Relaxed crystal structures

Ca3MoO6 (R-3c), relaxed in r2SCAN:
{"group": "R-3c", "cell": {"a": 9.186, "c": 11.055}, "sites": [["Ca", "18e", 0.3397, 0, 0.25], ["Mo", "6b", 0, 0, 0], ["O", "36f", 0.1887, 0.0331, 0.0955]]}

Ca3MoO6 (R-3c), relaxed in r2SCAN+U:
{"group": "R-3c", "cell": {"a": 9.194, "c": 11.049}, "sites": [["Ca", "18e", 0.339, 0, 0.25], ["Mo", "6b", 0, 0, 0], ["O", "36f", 0.1888, 0.0335, 0.0953]]}

Na2TiMoO6 (C2), relaxed in r2SCAN:
{"group": "C2", "cell": {"a": 5.013, "b": 9.373, "c": 5.495, "beta": 101.81}, "sites": [["Mo", "2a", 0, 0.3333, 0], ["Ti", "2a", 0, 0.651, 0], ["Na", "2b", 0, 0.1352, 0.5], ["Na", "2b", 0, 0.8465, 0.5], ["O", "4c", 0.6792, 0.9897, 0.1923], ["O", "4c", 0.2512, 0.2003, 0.2085], ["O", "4c", 0.2599, 0.7893, 0.21]]}

NaMgScMoO6 (C2), relaxed in r2SCAN:
{"group": "C2", "cell": {"a": 5.234, "b": 9.232, "c": 5.834, "beta": 105.86}, "sites": [["Mo", "2a", 0, 0, 0], ["Mg", "2a", 0, 0.3312, 0], ["Sc", "2a", 0, 0.6685, 0], ["Na", "2b", 0, 0.4872, 0.5], ["O", "4c", 0.742, 0.0002, 0.1819], ["O", "4c", 0.2121, 0.1506, 0.184], ["O", "4c", 0.2141, 0.8468, 0.1802]]}

K4HgMo3O12 (C2/c), relaxed in r2SCAN:
{"group": "C2/c", "cell": {"a": 6.143, "b": 10.347, "c": 23.498, "beta": 74.42}, "sites": [["Hg", "4e", 0, 0.7493, 0.25], ["Mo", "4e", 0, 0.0766, 0.25], ["Mo", "8f", 0.851, 0.7452, 0.4109], ["K", "8f", -0.0528, 0.4102, 0.3403], ["K", "8f", 0.7753, 0.078, 0.4777], ["O", "8f", 0.2015, -0.0255, 0.2694], ["O", "8f", 0.8482, 0.1736, 0.3094], ["O", "8f", 0.8234, 0.7507, 0.3354], ["O", "8f", -0.0794, 0.5888, 0.4288], ["O", "8f", 0.0393, 0.8605, 0.4249], ["O", "8f", 0.5786, 0.7838, 0.4535]]}

K4MgCrMo2O12 (P-3), relaxed in r2SCAN:
{"group": "P-3", "cell": {"a": 5.83, "c": 23.451}, "sites": [["Mg", "2c", 0, 0, 0.2525], ["Mo", "2c", 0, 0, 0.412], ["Mo", "2c", 0, 0, 0.0923], ["Cr", "2d", "1/3", "2/3", 0.2719], ["K", "2d", "1/3", "2/3", 0.4719], ["K", "2d", "1/3", "2/3", 0.0157], ["K", "2d", "2/3", "1/3", 0.3501], ["K", "2d", "2/3", "1/3", 0.1622], ["O", "2c", 0, 0, 0.3352], ["O", "2c", 0, 0, 0.1681], ["O", "2d", "1/3", "2/3", 0.3403], ["O", "6g", 0.3147, 0.3879, 0.2492], ["O", "6g", 0.3243, 0.1957, 0.4372], ["O", "6g", 0.314, 0.2463, 0.0683]]}

K4TlVMo2O12 (P-3), relaxed in r2SCAN:
{"group": "P-3", "cell": {"a": 5.867, "c": 24.195}, "sites": [["Tl", "2c", 0, 0, 0.2534], ["Mo", "2c", 0, 0, 0.4166], ["Mo", "2c", 0, 0, 0.0885], ["V", "2d", "1/3", "2/3", 0.2735], ["K", "2d", "1/3", "2/3", 0.4703], ["K", "2d", "1/3", "2/3", 0.015], ["K", "2d", "2/3", "1/3", 0.3527], ["K", "2d", "2/3", "1/3", 0.1655], ["O", "2c", 0, 0, 0.3419], ["O", "2c", 0, 0, 0.1625], ["O", "2d", "1/3", "2/3", 0.3412], ["O", "6g", 0.3482, 0.3929, 0.2493], ["O", "6g", 0.3233, 0.1388, 0.4408], ["O", "6g", 0.3109, 0.2447, 0.0653]]}

K4TlVMo2O12 (P-1), relaxed in r2SCAN:
{"group": "P-1", "cell": {"a": 5.771, "b": 5.849, "c": 23.628, "alpha": 89.6, "beta": 89.21, "gamma": 62.77}, "sites": [["K", "2i", 0.6656, 0.6596, 0.0303], ["K", "2i", 0.2988, 0.3404, 0.149], ["K", "2i", 0.3234, 0.3336, 0.3324], ["K", "2i", 0.6788, 0.6804, 0.4883], ["Tl", "2i", 0.0101, 0.9679, 0.2514], ["V", "2i", 0.6753, 0.6323, 0.2305], ["Mo", "2i", 0.995, -0.0007, 0.086], ["Mo", "2i", 0.9898, 0.0175, 0.4134], ["O", "2i", 0.3825, 0.6181, 0.2417], ["O", "2i", 0.6598, 0.9167, 0.2585], ["O", "2i", 0.9251, 0.3678, 0.2641], ["O", "2i", 0.7417, 0.6209, 0.1627], ["O", "2i", 0.0388, 0.0192, 0.1613], ["O", "2i", 0.1029, 0.8939, 0.3433], ["O", "2i", 0.6666, 0.1153, 0.0681], ["O", "2i", 0.1163, 0.1907, 0.0531], ["O", "2i", 0.1776, 0.6813, 0.0627], ["O", "2i", 0.661, 0.085, 0.4216], ["O", "2i", 0.0269, 0.2973, 0.4223], ["O", "2i", 0.1848, 0.7767, 0.4614]]}

Na2HfMoO6 (P-31c), relaxed in r2SCAN:
{"group": "P-31c", "cell": {"a": 5.347, "c": 10.649}, "sites": [["Mo", "2a", 0, 0, 0.25], ["Hf", "2c", "1/3", "2/3", 0.25], ["Na", "4f", "1/3", "2/3", 0.9508], ["O", "12i", 0.2664, 0.3146, 0.1448]]}

Na2TiMoO6 (P-31c), relaxed in r2SCAN:
{"group": "P-31c", "cell": {"a": 5.181, "c": 10.482}, "sites": [["Mo", "2a", 0, 0, 0.25], ["Ti", "2c", "1/3", "2/3", 0.25], ["Na", "4f", "1/3", "2/3", 0.958], ["O", "12i", 0.2663, 0.329, 0.1443]]}

Na2GeMoO6 (P-31c), relaxed in r2SCAN:
{"group": "P-31c", "cell": {"a": 5.124, "c": 10.467}, "sites": [["Mo", "2a", 0, 0, 0.25], ["Ge", "2c", "1/3", "2/3", 0.25], ["Na", "4f", "1/3", "2/3", 0.9601], ["O", "12i", 0.2745, 0.3377, 0.1468]]}
